Relaxed structures: Ni(001) on TiO2(100) (rutile structure)

The metal film is strained to fit the substrate, and the learned potential PET-MAD placed it. DFT then relaxed the substrate's upper half and the film's two nearest planes, with the rest of the film rigid.

The substrate's slab alone (40 O and 20 Ti atoms), relaxed in r2SCAN+rVV10:
60
Lattice="-4.5833 2.9518 0 -4.5833 -11.8073 0 0 0 26.5227" pbc="T T F"
O -7.551 -8.855 5.5
O -7.551 -5.904 5.5
O -2.967 -5.904 5.5
O -2.967 -2.952 5.5
O -2.968 0 5.5
Ti -7.053 -7.379 6.474
Ti -7.053 -4.427 6.474
Ti -2.47 -4.427 6.474
Ti -2.47 -1.476 6.474
Ti -2.47 1.476 6.474
O -5.864 -8.856 7.274
O -5.864 -5.904 7.274
O -5.864 -2.952 7.274
O -1.281 -2.952 7.274
O -1.281 -0.001 7.274
O -8.244 -7.38 7.854
O -3.661 -7.38 7.854
O -3.661 -4.428 7.854
O -3.661 -1.476 7.854
O -3.661 1.476 7.854
Ti -4.718 -8.855 8.718
Ti -4.718 -5.903 8.718
Ti -4.718 -2.951 8.718
Ti -4.718 0.001 8.718
Ti -0.134 0.001 8.718
O -5.48 -10.331 9.639
O -5.48 -7.38 9.639
O -5.48 -4.428 9.639
O -5.48 -1.476 9.639
O -0.897 -1.476 9.639
O -7.781 -8.856 10.172
O -7.781 -5.904 10.172
O -3.198 -5.904 10.172
O -3.198 -2.952 10.172
O -3.198 0 10.172
Ti -7.004 -7.38 11.079
Ti -7.004 -4.428 11.079
Ti -2.421 -4.428 11.079
Ti -2.421 -1.476 11.079
Ti -2.421 1.476 11.079
O -5.937 -8.855 11.932
O -5.937 -5.904 11.932
O -5.937 -2.952 11.932
O -1.354 -2.952 11.932
O -1.354 0 11.932
O -8.14 -7.38 12.531
O -3.557 -7.38 12.531
O -3.557 -4.428 12.531
O -3.557 -1.476 12.531
O -3.557 1.476 12.531
Ti -4.754 -8.856 13.32
Ti -4.754 -5.904 13.32
Ti -4.754 -2.952 13.32
Ti -4.754 0 13.32
Ti -0.171 0 13.32
O -5.258 -10.331 14.29
O -5.258 -7.38 14.29
O -5.258 -4.428 14.29
O -5.258 -1.476 14.29
O -0.674 -1.476 14.29

The strained film alone (44 Ni atoms), relaxed in r2SCAN+rVV10:
44
Lattice="-4.5833 2.9518 0 -4.5833 -11.8073 0 0 0 26.5227" pbc="T T F"
Ni -5.289 -10.712 16.615
Ni -6.539 -8.566 16.615
Ni -4.456 -7.224 16.615
Ni -7.79 -6.419 16.615
Ni -2.373 -5.882 16.615
Ni -5.706 -5.077 16.615
Ni -3.623 -3.735 16.615
Ni -1.54 -2.394 16.615
Ni -4.873 -1.588 16.615
Ni -2.79 -0.247 16.615
Ni -4.039 1.9 16.615
Ni -4.873 -8.968 18.264
Ni -8.206 -8.163 18.264
Ni -6.123 -6.821 18.264
Ni -4.039 -5.48 18.264
Ni -7.373 -4.675 18.264
Ni -1.956 -4.138 18.264
Ni -5.289 -3.333 18.264
Ni -3.206 -1.991 18.264
Ni -1.123 -0.649 18.264
Ni -4.456 0.156 18.264
Ni -2.373 1.497 18.264
Ni -5.291 -10.714 20.01
Ni -6.541 -8.567 20.01
Ni -4.457 -7.225 20.01
Ni -7.791 -6.42 20.01
Ni -2.374 -5.884 20.01
Ni -5.707 -5.078 20.01
Ni -3.624 -3.737 20.01
Ni -1.541 -2.395 20.01
Ni -4.874 -1.59 20.01
Ni -2.791 -0.248 20.01
Ni -4.041 1.899 20.01
Ni -4.874 -8.97 21.743
Ni -8.207 -8.165 21.743
Ni -6.124 -6.823 21.743
Ni -4.041 -5.481 21.743
Ni -7.374 -4.676 21.743
Ni -1.957 -4.139 21.743
Ni -5.291 -3.334 21.743
Ni -3.207 -1.992 21.743
Ni -1.124 -0.651 21.743
Ni -4.457 0.154 21.743
Ni -2.374 1.496 21.743
